Relaxed point defects in KSb5S8 (Pc)

Each is one defect in a periodic cell, named by the atoms that it adds and removes. Nearby atoms may have rearranged, and its site needn't be the most stable one. Unless it was free, the lattice is the bulk crystal's, which may come from another functional.

K in place of one S atom (K9S63Sb40, charge -1), loosely relaxed in r2SCAN+rVV10:
112
Lattice="-8 0 9.0444 -8.3643 0 -9.1384 0 -19.4372 0" pbc="T T T"
S -8.056 -2.181 -8.69
S -8.003 -8.936 -8.557
S -9.776 -16.248 -7.243
S -8.209 -5.423 -6.988
Sb -8.372 -14.217 -6.872
Sb -9.757 -2.531 -6.922
S -6.517 -11.813 -6.816
K -10.048 -10.792 -6.513
S -6.274 -18.923 -6.442
S -10.782 -7.775 -5.834
S -8.596 -1.614 -4.909
Sb -8.042 -18.514 -4.808
S -6.844 -15.805 -4.825
S -11.692 -17.392 -4.564
Sb -5.315 -12.672 -4.527
S -5.419 -6.284 -4.479
Sb -6.859 -4.134 -4.479
K -12.325 -1.01 -4.505
K -4.098 -1.079 -4.449
Sb -10.438 -15.19 -4.157
S -3.73 -17.377 -4.07
S -8.323 -9.542 -4.052
Sb -9.21 -7.181 -4.022
S -12.1 -10.57 -3.844
S -10.639 -4.264 -3.825
S -9.02 -12.714 -3.584
S -6.68 -19.073 -2.795
Sb -13.704 -16.733 -2.658
S -12.139 -14.216 -2.582
S -5.651 -3.077 -2.575
S -13.844 -3.038 -2.601
Sb -9.96 -10.584 -2.5
Sb -5.518 -16.888 -2.439
S -3.831 -13.832 -2.427
Sb -4.113 -5.121 -2.191
Sb -12.297 -4.98 -2.224
K -5.734 -8.613 -2.139
K -13.78 -8.219 -2.086
S -10.599 -7.768 -2.117
S -2.563 -7.667 -2.072
S -9.424 -16.294 -1.883
Sb -9.244 -2.883 -1.85
S -2.142 -0.702 -1.931
S -10.385 -0.636 -1.947
Sb -7.662 -13.849 -1.758
S -6.532 -11.648 -1.319
S -7.701 -5.685 -1.35
S -4.261 -17.8 -0.428
S -12.612 -17.787 -0.325
S -10.939 -3.852 -0.329
S -2.735 -3.898 -0.289
Sb -12.117 -0.751 -0.21
Sb -3.893 -0.824 -0.236
Sb -10.899 -15.482 -0.109
K -16.211 -18.423 0.009
K -8.043 -18.441 0.019
Sb -2.655 -15.051 0.03
S -9.403 -13.255 -0.009
S -1.227 -13.029 0.342
Sb -13.059 -12.45 0.328
S -12.356 -9.942 0.269
Sb -9.165 -6.811 0.271
Sb -1.026 -6.818 0.308
S -7.805 -8.922 0.425
S -7.893 -2.154 0.398
S -4.143 -9.851 0.528
Sb -6.379 -4.399 0.54
S -6.386 -15.064 0.588
Sb -5.022 -12.236 0.552
Sb -14.574 -4.393 0.55
S -14.613 -15.169 0.681
S -12.982 -6.697 0.911
S -4.815 -6.652 0.954
S -2.474 -0.326 1.745
S -9.583 -16.397 1.834
S -10.648 -0.299 1.75
Sb -13.89 -8.912 1.878
Sb -5.86 -8.844 1.988
Sb -8.138 -14.35 2.055
S -7.992 -5.395 2.101
K -9.767 -10.846 2.234
Sb -9.568 -2.511 2.171
S -6.453 -11.641 2.439
S -6.064 -18.824 2.554
Sb -4.815 -16.624 2.678
Sb -11.737 -5.603 2.847
S -13.5 -3.237 2.75
S -5.291 -3.203 2.792
Sb -13.021 -16.741 2.86
Sb -3.577 -5.564 2.885
S -11.703 -13.846 3.101
S -3.489 -13.728 3.177
S -10.536 -7.774 3.22
Sb -7.849 -18.494 4.217
S -8.374 -1.578 4.154
S -6.538 -15.725 4.28
S -12.061 -10.491 4.561
S -5.264 -6.234 4.587
Sb -6.674 -4.104 4.57
Sb -4.967 -12.731 4.806
Sb -10.234 -14.743 5.006
S -8.859 -12.618 5.077
S -8.314 -9.568 5.098
Sb -9.072 -7.171 5.136
S -10.466 -4.303 5.259
S -6.57 -18.989 6.244
Sb -10.23 -10.861 6.164
Sb -9.033 -2.967 7.23
S -9.102 -16.085 7.407
Sb -7.105 -14.581 7.56
K -7.199 -11.204 7.573
S -7.535 -5.719 7.748

K in place of one S atom (K9S63Sb40, charge -3), relaxed in r2SCAN+rVV10:
112
Lattice="-8 0 9.0444 -8.3643 0 -9.1384 0 -19.4372 0" pbc="T T T"
K -8.382 -18.439 -9.036
S -8.019 -8.955 -8.499
S -9.817 -16.323 -7.163
Sb -9.938 -2.969 -7.222
S -8.177 -5.292 -7.095
Sb -8.372 -14.272 -6.879
S -6.632 -11.658 -6.711
S -6.376 -18.731 -6.486
K -9.763 -10.854 -6.518
S -10.456 -7.732 -6.013
S -8.579 -1.564 -4.829
Sb -8.044 -18.562 -4.714
S -6.884 -15.655 -4.713
Sb -7.064 -3.672 -4.712
S -5.498 -6.229 -4.564
K -12.253 -1.076 -4.593
Sb -5.058 -12.632 -4.267
S -11.987 -17.376 -4.101
Sb -9.004 -7.256 -4.142
S -3.788 -17.275 -4.042
Sb -10.554 -15.118 -3.989
S -3.718 -10.494 -4.028
S -8.031 -9.542 -3.959
S -10.732 -4.356 -4.04
S -8.868 -12.828 -3.553
S -6.583 -19.047 -2.772
S -13.835 -3.142 -2.764
Sb -9.926 -10.686 -2.735
S -5.696 -2.971 -2.735
Sb -4.367 -5.112 -2.585
Sb -13.75 -16.969 -2.452
Sb -5.525 -16.819 -2.38
S -12.064 -14 -2.413
S -3.93 -13.987 -2.416
Sb -12.409 -5.183 -2.424
S -10.635 -7.723 -2.317
K -5.605 -8.665 -2.085
S -2.482 -7.806 -2.099
S -10.358 -0.615 -1.97
S -2.124 -0.618 -1.97
S -9.417 -16.258 -1.756
Sb -9.175 -2.829 -1.761
K -14.041 -8.365 -1.721
Sb -7.628 -13.879 -1.635
S -7.741 -5.669 -1.486
S -14.628 -11.531 -1.429
S -6.501 -11.686 -1.151
S -12.646 -17.888 -0.369
S -10.965 -3.793 -0.395
S -4.34 -17.824 -0.318
Sb -12.122 -0.926 -0.301
Sb -3.925 -0.848 -0.288
S -2.599 -3.804 -0.235
K -8.067 -18.436 0.031
Sb -10.822 -15.383 0.015
Sb -2.578 -15.162 0.046
Sb -9.35 -6.827 -0.038
S -15.841 -2.104 0.018
S -9.316 -13.274 0.15
S -8.009 -8.954 0.098
S -1.198 -13.117 0.307
Sb -14.549 -4.295 0.32
S -7.865 -2.153 0.347
Sb -0.999 -6.819 0.402
Sb -6.295 -4.595 0.428
Sb -13.18 -12.277 0.484
S -12.266 -9.922 0.534
S -4.84 -6.717 0.577
S -14.608 -15.161 0.749
S -6.427 -15.306 0.829
Sb -5.056 -12.218 0.783
S -4.328 -9.837 0.926
S -13.07 -6.756 0.951
Sb -6.264 -8.327 1.735
S -2.563 -0.554 1.704
S -10.708 -0.402 1.679
S -9.675 -16.5 1.938
Sb -13.993 -8.936 2.037
S -7.905 -5.6 1.976
Sb -9.588 -2.591 2.074
Sb -8.147 -14.488 2.357
K -9.671 -10.826 2.435
S -6.161 -18.908 2.546
Sb -5.011 -16.624 2.635
S -6.604 -11.93 2.641
S -13.47 -3.096 2.602
Sb -13.277 -16.419 2.65
Sb -11.758 -5.616 2.765
S -5.278 -3.339 2.805
Sb -3.429 -5.18 2.945
S -11.666 -13.735 3.133
S -10.486 -7.75 3.179
S -3.679 -13.957 3.288
S -8.363 -1.697 4.047
Sb -7.9 -18.578 4.219
S -6.796 -15.922 4.244
K -4.352 -9.284 4.402
K -12.076 -0.949 4.51
Sb -6.78 -4.288 4.558
Sb -4.925 -12.532 4.844
S -5.42 -6.386 4.837
S -8.032 -9.435 5.118
Sb -9.054 -7.092 5.103
S -10.521 -4.367 5.128
Sb -10.288 -15.133 5.196
S -8.861 -12.673 5.333
S -6.535 -19.144 6.24
Sb -6.959 -13.634 6.583
Sb -9.75 -10.509 6.558
Sb -8.903 -2.817 7.223
S -9.183 -16.117 7.325
S -7.561 -5.722 7.726

K in place of one S atom (K9S63Sb40, charge +2, atomic moments summing to 0.5 μB), loosely relaxed in r2SCAN+rVV10:
112
Lattice="-8 0 9.0444 -8.3643 0 -9.1384 0 -19.4372 0" pbc="T T T"
S -7.955 -9.01 -8.669
S -7.992 -2.219 -8.713
S -9.856 -16.472 -7.115
S -8.142 -5.498 -7.009
Sb -9.707 -2.572 -6.944
Sb -8.35 -14.453 -6.708
S -6.677 -11.816 -6.569
K -9.998 -10.851 -6.611
S -6.327 -18.837 -6.466
S -10.759 -7.789 -5.908
S -8.491 -1.644 -4.931
S -6.908 -15.723 -4.786
Sb -8.037 -18.568 -4.737
Sb -6.826 -4.154 -4.551
K -12.35 -0.968 -4.604
S -5.369 -6.285 -4.485
S -12.079 -17.274 -4.216
Sb -5.236 -12.654 -4.199
S -3.939 -10.496 -4.175
S -3.787 -17.272 -4.062
S -8.366 -9.615 -4.09
Sb -9.202 -7.243 -4.066
Sb -10.542 -14.997 -3.953
S -12.169 -10.471 -3.968
S -10.599 -4.233 -3.874
S -9.03 -12.776 -3.612
S -6.604 -19.082 -2.761
S -13.833 -3.011 -2.665
S -5.589 -3.073 -2.646
Sb -13.768 -16.885 -2.482
S -12.259 -14.064 -2.488
Sb -10.094 -10.534 -2.549
Sb -5.521 -16.842 -2.369
S -3.938 -14.033 -2.389
Sb -4.119 -5.063 -2.271
Sb -12.273 -4.901 -2.278
S -10.591 -7.839 -2.151
K -5.819 -8.556 -2.126
S -2.51 -7.865 -2.138
S -10.371 -0.615 -2.076
K -13.726 -8.008 -2.015
S -2.102 -0.643 -1.953
Sb -9.212 -2.851 -1.946
S -9.482 -16.192 -1.802
Sb -7.738 -13.815 -1.699
S -7.699 -5.676 -1.394
S -6.538 -11.626 -1.323
S -12.608 -17.804 -0.448
S -4.21 -17.752 -0.351
S -10.936 -3.75 -0.385
Sb -12.111 -0.855 -0.37
S -2.795 -3.717 -0.313
Sb -3.827 -0.893 -0.257
K -16.208 -18.48 0.017
K -8.166 -18.407 -0.003
Sb -10.859 -15.269 -0.018
S -9.441 -13.14 0.01
Sb -2.735 -15.414 0.154
S -1.168 -13.226 0.206
Sb -0.969 -6.875 0.334
Sb -9.111 -6.819 0.26
S -12.441 -10.091 0.363
S -4.095 -9.848 0.446
S -7.877 -2.12 0.352
Sb -4.981 -12.228 0.505
S -7.777 -8.928 0.471
Sb -14.521 -4.455 0.507
Sb -6.384 -4.364 0.497
S -6.417 -15.057 0.706
Sb -13.224 -12.541 0.697
S -14.636 -15.27 0.813
S -12.949 -6.766 0.905
S -4.777 -6.619 0.884
S -10.726 -0.303 1.625
S -2.44 -0.386 1.744
S -9.615 -16.319 1.926
Sb -13.957 -8.906 1.909
Sb -5.765 -8.778 1.946
S -7.991 -5.362 2.066
Sb -9.591 -2.486 2.078
Sb -8.111 -14.335 2.273
S -6.392 -11.608 2.411
K -9.737 -10.869 2.371
S -6.208 -18.733 2.524
Sb -13.212 -16.593 2.673
Sb -5.056 -16.511 2.704
S -13.448 -3.271 2.694
S -5.271 -3.191 2.727
Sb -11.678 -5.623 2.831
Sb -3.546 -5.563 2.825
S -3.437 -13.68 3.135
S -11.727 -13.753 3.194
S -10.498 -7.814 3.187
S -8.45 -1.562 4.119
Sb -7.948 -18.534 4.24
S -6.748 -15.525 4.208
S -5.236 -6.221 4.533
Sb -6.652 -4.107 4.493
K -12.067 -1.001 4.524
Sb -5.009 -12.666 4.626
Sb -10.414 -15 4.987
S -8.235 -9.65 5.067
Sb -9.014 -7.224 5.065
S -10.375 -4.416 5.221
S -8.706 -12.818 5.63
S -6.545 -19.084 6.213
Sb -10.09 -10.483 6.51
Sb -8.986 -2.914 7.247
K -6.443 -10.967 7.266
S -9.181 -16.194 7.372
Sb -7.729 -14.179 7.474
S -7.588 -5.692 7.725

K in place of one S atom (K9S63Sb40, charge -2, atomic moments summing to 0.5 μB), relaxed in r2SCAN+rVV10:
112
Lattice="-8 0 9.0444 -8.3643 0 -9.1384 0 -19.4372 0" pbc="T T T"
K -8.382 -18.453 -9.03
S -8.014 -8.953 -8.487
S -9.841 -16.339 -7.172
Sb -9.952 -2.969 -7.215
S -8.193 -5.3 -7.083
Sb -8.392 -14.282 -6.891
S -6.664 -11.692 -6.716
K -9.788 -10.86 -6.619
S -6.37 -18.733 -6.491
S -10.489 -7.776 -6
S -8.584 -1.549 -4.831
Sb -8.037 -18.541 -4.722
S -6.889 -15.662 -4.713
Sb -7.075 -3.642 -4.712
K -12.253 -1.078 -4.605
S -5.516 -6.244 -4.549
Sb -5.046 -12.627 -4.273
S -11.996 -17.364 -4.124
Sb -9.097 -7.237 -4.114
S -3.776 -17.267 -4.038
Sb -10.562 -15.171 -3.993
S -3.703 -10.495 -4.014
S -8.082 -9.584 -3.987
S -10.714 -4.417 -4.033
S -8.801 -12.837 -3.572
S -6.582 -19.035 -2.777
S -13.817 -3.139 -2.758
S -5.716 -2.963 -2.725
Sb -9.759 -10.732 -2.62
Sb -4.386 -5.103 -2.598
Sb -13.756 -16.956 -2.444
Sb -5.52 -16.816 -2.382
S -12.042 -14.018 -2.425
S -3.919 -13.985 -2.422
Sb -12.416 -5.186 -2.409
S -10.682 -7.805 -2.303
K -5.608 -8.67 -2.104
S -2.476 -7.82 -2.104
S -10.358 -0.604 -1.977
S -2.121 -0.617 -1.96
S -9.412 -16.248 -1.755
Sb -9.175 -2.817 -1.752
K -14.052 -8.344 -1.694
Sb -7.637 -13.909 -1.602
S -7.775 -5.665 -1.488
S -14.631 -11.519 -1.428
S -6.504 -11.697 -1.129
S -12.628 -17.862 -0.385
S -10.975 -3.775 -0.39
S -4.339 -17.816 -0.318
Sb -12.118 -0.92 -0.309
Sb -3.932 -0.846 -0.292
S -2.607 -3.8 -0.233
K -8.071 -18.439 0.025
Sb -10.833 -15.364 0.011
Sb -2.577 -15.174 0.026
Sb -9.336 -6.8 0.038
S -15.852 -2.123 0.022
S -9.341 -13.251 0.13
S -8.005 -8.943 0.14
S -1.183 -13.133 0.283
Sb -14.558 -4.301 0.347
S -7.859 -2.15 0.345
Sb -1.004 -6.817 0.389
Sb -6.303 -4.611 0.404
Sb -13.204 -12.304 0.495
S -4.837 -6.723 0.536
S -12.267 -9.957 0.553
S -14.627 -15.18 0.746
S -6.434 -15.254 0.809
Sb -5.038 -12.223 0.785
S -4.291 -9.843 0.879
S -13.066 -6.773 0.951
Sb -6.198 -8.358 1.718
S -2.566 -0.553 1.699
S -10.715 -0.379 1.675
S -9.661 -16.476 1.932
Sb -13.975 -8.921 2.038
S -7.909 -5.611 1.972
Sb -9.597 -2.569 2.063
Sb -8.153 -14.48 2.374
S -6.173 -18.887 2.545
K -9.666 -10.838 2.476
Sb -5.02 -16.615 2.615
Sb -13.284 -16.422 2.646
S -13.478 -3.087 2.598
S -6.553 -11.889 2.665
Sb -11.776 -5.619 2.796
S -5.286 -3.36 2.799
Sb -3.44 -5.166 2.937
S -11.664 -13.723 3.118
S -10.472 -7.75 3.174
S -3.658 -13.968 3.273
S -8.374 -1.678 4.046
Sb -7.914 -18.582 4.222
S -6.797 -15.882 4.221
K -4.408 -9.239 4.47
K -12.073 -0.947 4.518
Sb -6.785 -4.27 4.579
Sb -4.883 -12.531 4.815
S -5.432 -6.364 4.845
S -8.007 -9.427 5.12
Sb -9.044 -7.088 5.105
S -10.524 -4.386 5.122
Sb -10.283 -15.143 5.193
S -8.845 -12.669 5.325
S -6.519 -19.129 6.229
Sb -6.929 -13.604 6.549
Sb -9.722 -10.498 6.565
Sb -8.915 -2.824 7.224
S -9.163 -16.12 7.313
S -7.568 -5.72 7.722

K in place of one Sb atom (K9S64Sb39, charge -2), loosely relaxed in r2SCAN+rVV10:
112
Lattice="-8 0 9.0444 -8.3643 0 -9.1384 0 -19.4372 0" pbc="T T T"
K -8.355 -18.486 -9.005
S -7.994 -8.986 -8.668
S -8.149 -2.248 -8.728
S -9.668 -16.248 -7.147
S -8.202 -5.479 -7.036
Sb -9.805 -2.662 -6.895
Sb -8.083 -14.3 -6.733
S -6.546 -11.587 -6.725
K -9.844 -10.896 -6.662
S -6.401 -18.772 -6.498
S -10.747 -7.821 -5.924
S -8.473 -1.868 -5.004
S -6.85 -15.477 -4.857
S -5.418 -6.372 -4.573
Sb -6.982 -4.129 -4.611
K -4.352 -0.931 -4.552
K -8.717 -18.225 -4.433
Sb -5.042 -12.562 -4.268
S -12.037 -17.286 -4.237
S -3.819 -17.249 -4.074
Sb -10.498 -14.886 -4.078
S -11.986 -10.462 -4.126
S -8.301 -9.566 -4.053
Sb -9.216 -7.206 -4.078
S -3.727 -10.436 -4.031
S -10.68 -4.359 -3.832
S -8.952 -12.76 -3.634
S -13.86 -3.1 -2.662
S -5.684 -3.145 -2.667
Sb -10.046 -10.501 -2.555
Sb -13.732 -16.898 -2.5
S -12.143 -13.99 -2.493
S -6.373 -19.278 -2.363
S -3.944 -13.956 -2.439
Sb -4.193 -5.144 -2.347
Sb -5.488 -17.089 -2.193
S -10.642 -7.848 -2.196
S -2.385 -7.827 -2.158
Sb -12.362 -5.068 -2.232
K -5.675 -8.572 -2.113
K -13.901 -8.532 -2.121
S -10.469 -0.712 -2.073
Sb -9.298 -2.954 -1.995
S -2.279 -0.731 -1.966
S -9.425 -16.165 -1.794
Sb -7.669 -13.875 -1.729
S -6.491 -11.652 -1.352
S -14.588 -11.628 -1.424
S -7.744 -5.742 -1.374
S -12.555 -17.8 -0.485
S -2.867 -3.932 -0.382
S -10.997 -3.836 -0.389
Sb -12.194 -0.85 -0.301
S -4.045 -17.719 -0.212
Sb -4.005 -0.797 -0.219
K -8.288 -18.492 0.009
Sb -10.8 -15.257 0.002
S -9.347 -13.153 0.008
S -1.154 -13.052 0.008
Sb -2.526 -15.186 0.07
Sb -1.007 -6.894 0.224
Sb -9.165 -6.877 0.307
S -7.942 -2.189 0.35
S -12.239 -9.833 0.44
S -7.789 -8.974 0.438
Sb -13.109 -12.235 0.467
Sb -4.956 -12.232 0.496
S -4.077 -9.861 0.49
Sb -14.585 -4.443 0.487
Sb -6.419 -4.411 0.468
S -14.498 -14.956 0.616
S -6.367 -15.084 0.706
S -12.99 -6.673 0.829
S -4.839 -6.673 0.891
S -10.756 -0.352 1.665
S -2.483 -0.411 1.805
S -9.582 -16.328 1.929
Sb -13.99 -8.841 1.892
Sb -5.82 -8.9 1.976
S -8.019 -5.416 2.053
Sb -9.612 -2.533 2.115
Sb -8.063 -14.353 2.282
S -6.396 -11.613 2.373
S -6.207 -18.727 2.492
K -9.695 -10.881 2.453
Sb -13.239 -16.749 2.723
Sb -4.989 -16.509 2.65
S -13.491 -3.292 2.688
S -5.322 -3.264 2.749
Sb -11.759 -5.614 2.816
Sb -3.598 -5.631 2.809
S -11.575 -13.644 3.139
S -10.443 -7.794 3.127
S -3.48 -13.664 3.209
S -8.436 -1.565 4.114
Sb -7.944 -18.51 4.216
S -6.73 -15.617 4.19
Sb -6.694 -4.179 4.53
K -4.094 -1.002 4.526
S -5.27 -6.299 4.565
Sb -4.967 -12.565 4.869
S -8.017 -9.53 4.988
Sb -8.967 -7.169 5.013
Sb -10.35 -14.979 5.055
S -10.465 -4.407 5.166
S -8.703 -12.752 5.407
S -6.565 -19.062 6.22
Sb -9.704 -10.602 6.473
Sb -9.125 -2.965 7.246
S -9.179 -16.128 7.32
Sb -7.463 -13.836 7.398
S -7.537 -5.747 7.685

K in place of one Sb atom (K9S64Sb39, charge -1, atomic moments summing to 0.7 μB), loosely relaxed in r2SCAN+rVV10:
112
Lattice="-8 0 9.0444 -8.3643 0 -9.1384 0 -19.4372 0" pbc="T T T"
K -8.314 -18.477 -8.989
S -8.123 -2.242 -8.774
S -7.992 -8.984 -8.679
S -9.662 -16.258 -7.125
S -8.185 -5.462 -7.056
Sb -9.764 -2.627 -6.942
Sb -8.093 -14.297 -6.729
S -6.537 -11.584 -6.714
K -9.856 -10.867 -6.659
S -6.372 -18.797 -6.428
S -10.741 -7.804 -5.935
S -8.369 -1.796 -5.108
S -6.899 -15.484 -4.794
S -5.443 -6.345 -4.597
Sb -6.943 -4.115 -4.645
K -4.276 -0.97 -4.533
K -8.778 -18.194 -4.372
S -12.057 -17.289 -4.217
Sb -5.048 -12.567 -4.236
S -3.826 -17.251 -4.073
Sb -10.526 -14.89 -4.061
S -11.99 -10.451 -4.132
S -8.297 -9.561 -4.066
Sb -9.207 -7.196 -4.089
S -3.727 -10.447 -4.039
S -10.639 -4.339 -3.868
S -8.962 -12.767 -3.627
S -13.848 -3.098 -2.686
S -5.689 -3.141 -2.676
Sb -10.044 -10.489 -2.568
Sb -13.756 -16.917 -2.481
S -12.171 -13.989 -2.487
S -6.366 -19.282 -2.372
S -3.935 -13.957 -2.412
Sb -12.332 -5.061 -2.289
Sb -4.194 -5.132 -2.345
Sb -5.503 -17.091 -2.175
S -10.637 -7.832 -2.208
S -2.397 -7.836 -2.159
K -5.69 -8.57 -2.124
K -13.897 -8.536 -2.144
S -10.435 -0.711 -2.088
S -2.265 -0.718 -1.962
Sb -9.253 -2.956 -1.948
S -9.445 -16.174 -1.783
Sb -7.685 -13.866 -1.714
S -14.598 -11.629 -1.404
S -7.75 -5.724 -1.39
S -6.498 -11.653 -1.348
S -12.613 -17.841 -0.455
S -2.857 -3.912 -0.395
S -10.976 -3.838 -0.399
Sb -12.177 -0.885 -0.349
S -4.043 -17.717 -0.213
Sb -4.005 -0.797 -0.233
K -8.296 -18.491 0.015
Sb -10.825 -15.262 -0.001
S -9.364 -13.163 0.022
Sb -2.526 -15.203 0.093
S -1.138 -13.071 0.059
Sb -1 -6.888 0.226
Sb -9.167 -6.871 0.281
S -7.935 -2.187 0.347
S -12.244 -9.828 0.436
S -7.799 -8.973 0.42
Sb -14.569 -4.465 0.436
Sb -13.094 -12.221 0.475
Sb -4.968 -12.234 0.506
S -4.09 -9.864 0.487
Sb -6.406 -4.423 0.48
S -6.392 -15.11 0.719
S -14.463 -15.018 0.682
S -12.982 -6.672 0.81
S -4.832 -6.67 0.885
S -10.772 -0.374 1.639
S -2.474 -0.4 1.785
S -9.62 -16.341 1.933
Sb -13.999 -8.839 1.89
Sb -5.834 -8.895 1.966
S -8.017 -5.426 2.048
Sb -9.622 -2.545 2.103
Sb -8.083 -14.375 2.295
S -6.408 -11.609 2.378
K -9.687 -10.878 2.441
S -6.212 -18.739 2.488
Sb -5.012 -16.517 2.663
S -13.45 -3.295 2.653
S -5.329 -3.255 2.734
Sb -13.278 -16.711 2.845
Sb -11.753 -5.608 2.796
Sb -3.585 -5.614 2.802
S -10.478 -7.807 3.131
S -11.587 -13.669 3.167
S -3.487 -13.669 3.207
S -8.45 -1.57 4.099
Sb -7.95 -18.517 4.211
S -6.748 -15.626 4.203
Sb -6.699 -4.172 4.515
K -4.091 -0.998 4.512
S -5.259 -6.287 4.551
Sb -4.967 -12.556 4.858
S -8.038 -9.546 4.999
Sb -8.984 -7.183 4.997
Sb -10.321 -14.953 5.084
S -10.473 -4.411 5.154
S -8.689 -12.774 5.449
S -6.578 -19.079 6.216
Sb -9.733 -10.57 6.501
Sb -9.113 -2.953 7.218
S -9.175 -16.129 7.332
Sb -7.459 -13.834 7.43
S -7.535 -5.754 7.665

Sb in place of one S atom (K8S63Sb41, charge -1), loosely relaxed in r2SCAN+rVV10:
112
Lattice="-8 0 9.0444 -8.3643 0 -9.1384 0 -19.4372 0" pbc="T T T"
S -8.065 -2.145 -8.734
S -8.009 -8.918 -8.624
S -9.786 -16.407 -7.207
S -8.171 -5.38 -7.012
Sb -9.765 -2.522 -6.995
Sb -8.349 -14.419 -6.759
K -9.921 -10.872 -6.678
S -6.384 -18.73 -6.58
S -6.661 -11.506 -6.584
S -10.677 -7.777 -5.934
S -8.598 -1.579 -4.988
Sb -8.122 -18.519 -4.874
S -6.936 -15.639 -4.87
K -12.34 -0.997 -4.58
S -5.394 -6.266 -4.514
Sb -6.812 -4.144 -4.544
S -12.041 -17.305 -4.154
S -3.87 -17.28 -4.163
Sb -5.136 -12.607 -4.24
S -3.796 -10.494 -4.06
S -11.953 -10.424 -4.127
S -8.274 -9.562 -4.07
Sb -9.173 -7.192 -4.051
Sb -10.51 -15.041 -4.001
S -10.583 -4.362 -3.88
S -8.961 -12.786 -3.621
S -6.715 -19.103 -2.904
S -13.777 -3.112 -2.674
Sb -9.99 -10.575 -2.586
S -5.587 -3.076 -2.612
Sb -13.753 -16.754 -2.455
Sb -5.584 -16.921 -2.43
S -3.981 -14.049 -2.43
Sb -12.277 -5.093 -2.309
Sb -12.352 -14.011 -2.16
S -10.603 -7.81 -2.177
Sb -4.08 -5.059 -2.234
K -13.895 -8.565 -2.135
K -5.718 -8.539 -2.116
S -2.418 -7.826 -2.13
S -10.38 -0.678 -2.038
S -2.216 -0.687 -1.994
Sb -9.219 -2.928 -1.902
S -9.356 -16.272 -1.784
Sb -7.693 -13.858 -1.701
S -6.491 -11.648 -1.433
S -7.682 -5.704 -1.395
S -14.837 -11.592 -1.255
S -4.455 -17.88 -0.398
S -12.548 -17.777 -0.422
S -10.941 -3.856 -0.401
S -2.731 -3.84 -0.331
Sb -3.947 -0.915 -0.285
Sb -12.137 -0.818 -0.342
K -16.296 -18.451 -0.119
K -8.069 -18.486 0.017
Sb -10.736 -15.413 0.019
Sb -2.675 -15.316 0.016
S -9.336 -13.232 0.084
S -1.263 -13.201 0.109
Sb -9.167 -6.821 0.213
Sb -0.972 -6.804 0.323
S -7.903 -2.178 0.348
Sb -4.983 -12.206 0.45
S -7.847 -8.943 0.396
S -12.336 -9.831 0.49
S -4.101 -9.826 0.454
Sb -14.527 -4.417 0.476
Sb -6.346 -4.434 0.53
Sb -13.245 -12.199 0.569
S -14.597 -15.05 0.722
S -6.336 -15.072 0.744
S -12.989 -6.633 0.871
S -4.803 -6.644 0.894
S -10.713 -0.338 1.64
S -2.539 -0.337 1.684
Sb -5.879 -8.925 1.938
S -9.47 -16.407 2.007
Sb -14.064 -8.864 1.986
S -7.999 -5.409 2.061
Sb -9.611 -2.555 2.081
S -6.505 -11.542 2.217
Sb -8.046 -14.384 2.303
K -9.754 -10.876 2.402
S -6.171 -18.778 2.573
Sb -13.205 -16.487 2.625
S -13.454 -3.221 2.714
Sb -4.995 -16.551 2.761
Sb -11.718 -5.599 2.784
Sb -3.547 -5.605 2.823
S -5.283 -3.232 2.752
S -11.666 -13.723 3.157
S -3.502 -13.717 3.231
S -10.532 -7.795 3.182
S -8.428 -1.652 4.09
Sb -7.9 -18.596 4.318
S -6.707 -15.638 4.277
Sb -6.645 -4.168 4.528
K -12.135 -0.984 4.487
S -5.22 -6.301 4.553
Sb -4.979 -12.498 4.788
S -8.102 -9.581 5.003
Sb -8.995 -7.208 5.034
Sb -10.336 -15.029 5.071
S -10.382 -4.354 5.238
S -8.787 -12.78 5.469
S -6.515 -19.18 6.224
Sb -9.814 -10.555 6.509
Sb -9.015 -2.912 7.189
S -9.3 -16.229 7.285
Sb -7.537 -13.813 7.411
S -7.5 -5.705 7.723
